Relaxed structures from a DFT study of the reaction O-SiMe3* + O → O-SiMe2(CH2)* + OH (hydrogen abstraction by a radical; following O-H* + SiMe3(NMe2) → O-SiMe3* + HNMe2; the grafted Si is bonded to one O of the surface) on α-cristobalite SiO2(101) with 4.9 single silanols per nm²

They can include metastable forms and reference structures, such as a clean host or a free molecule. Learned potentials proposed many of the starting structures, and made any amorphous part.

A slab (C3H23O64Si33, net moment 1 μB), relaxed in r2SCAN+rVV10 with the first 40 atoms held:
123
Lattice="12.8567 0 0 -2.0524 12.6918 0 0 0 27.5" pbc="T T F"
H 7.08 2.814 6
H 3.353 5.987 6
H -0.375 9.16 6
H 8.755 12.333 6
H 1.73 0.184 6.474
H 10.859 3.357 6.474
H 7.132 6.53 6.474
H 3.405 9.703 6.474
O 5.86 1.102 7.332
O 2.133 4.275 7.332
O 11.262 7.448 7.332
O 7.535 10.621 7.332
Si 6.589 2.542 7.355
Si 2.862 5.715 7.355
Si -0.866 8.888 7.355
Si 8.264 12.061 7.355
Si 2.254 0.294 7.843
O 9.266 0.518 7.774
Si 11.383 3.467 7.843
O 5.539 3.691 7.774
Si 7.656 6.64 7.843
O 1.812 6.864 7.774
Si 3.929 9.813 7.843
O 10.942 10.037 7.774
O 0 2.816 7.898
O 9.129 5.989 7.898
O 5.402 9.162 7.898
O 1.675 12.335 7.898
Si 5.232 0.017 8.345
O 2.383 1.84 8.29
Si 1.505 3.19 8.345
O 11.512 5.013 8.29
Si 10.634 6.363 8.345
O 7.785 8.186 8.29
Si 6.907 9.536 8.345
O 4.058 11.358 8.29
O 7.806 2.577 8.414
O 4.078 5.75 8.414
O 0.351 8.923 8.414
O 9.48 12.096 8.414
Si 10.774 11.237 8.849
Si 9.108 1.72 8.854
O 10.408 2.677 8.863
Si 5.378 4.894 8.853
O 6.681 5.848 8.863
Si 1.65 8.065 8.854
O 2.952 9.021 8.864
O -0.775 12.188 8.866
O 5.257 0.631 9.839
O 1.526 3.821 9.83
O 10.668 7.01 9.82
O 6.929 10.181 9.821
O 10.522 10.659 10.334
O 8.934 1.155 10.356
O 5.191 4.334 10.358
O 1.463 7.485 10.351
O 9.216 5.328 11.213
O 5.462 8.524 11.23
Si 4.604 0.404 11.296
O 0.104 2.136 11.257
Si 0.867 3.565 11.275
Si 9.991 6.749 11.254
Si 6.258 9.936 11.262
O 1.721 11.707 11.285
O 3.616 1.642 11.621
O -0.159 4.766 11.618
O 8.959 7.943 11.589
O 5.248 11.145 11.606
Si 9.406 1.365 11.893
Si 5.674 4.553 11.89
Si 1.928 7.703 11.888
Si 11.038 10.828 11.856
O -0.352 10.178 11.994
O 10.876 0.751 12.148
O 7.144 3.939 12.131
O 3.402 7.101 12.145
O 9.524 2.931 12.274
O 5.788 6.119 12.271
O 2.033 9.269 12.262
O -1.673 12.386 12.262
O 5.757 0.399 12.43
Si 12.431 1.089 12.386
O 2.027 3.597 12.404
Si 8.692 4.308 12.366
O 11.146 6.765 12.388
Si 4.946 7.492 12.375
O 7.421 9.935 12.386
Si 1.16 10.626 12.355
Si -0.388 5.906 12.747
Si 8.731 9.058 12.743
O 8.343 0.599 12.832
Si 3.368 2.766 12.759
O 4.625 3.777 12.846
O 0.879 6.906 12.831
O 10.011 10.045 12.833
Si 5.05 12.253 12.779
O 8.913 5.024 13.817
O 5.158 8.197 13.833
O 1.267 11.285 13.818
O -0.179 1.751 13.857
H 0.734 1.725 14.173
O 3.031 2.066 14.192
H 9.809 4.966 14.175
O -0.734 5.209 14.179
H 6.067 8.194 14.167
O 8.387 8.321 14.153
H 4.865 10.568 14.224
O 4.89 11.532 14.219
H 8.688 7.411 14.258
H -0.332 4.355 14.367
H 3.592 1.336 14.47
H -1.144 9.774 15.157
Si 1.116 10.754 15.393
H 3.054 9.018 15.514
H -1.24 11.49 15.548
C 1.975 9.134 15.56
H 1.439 8.194 15.656
C -0.695 10.567 15.761
H 2.937 12.27 16.063
H 3.405 0.309 16.415
C 1.926 12.07 16.427
H -0.861 10.317 16.812
H 2.004 11.76 17.472
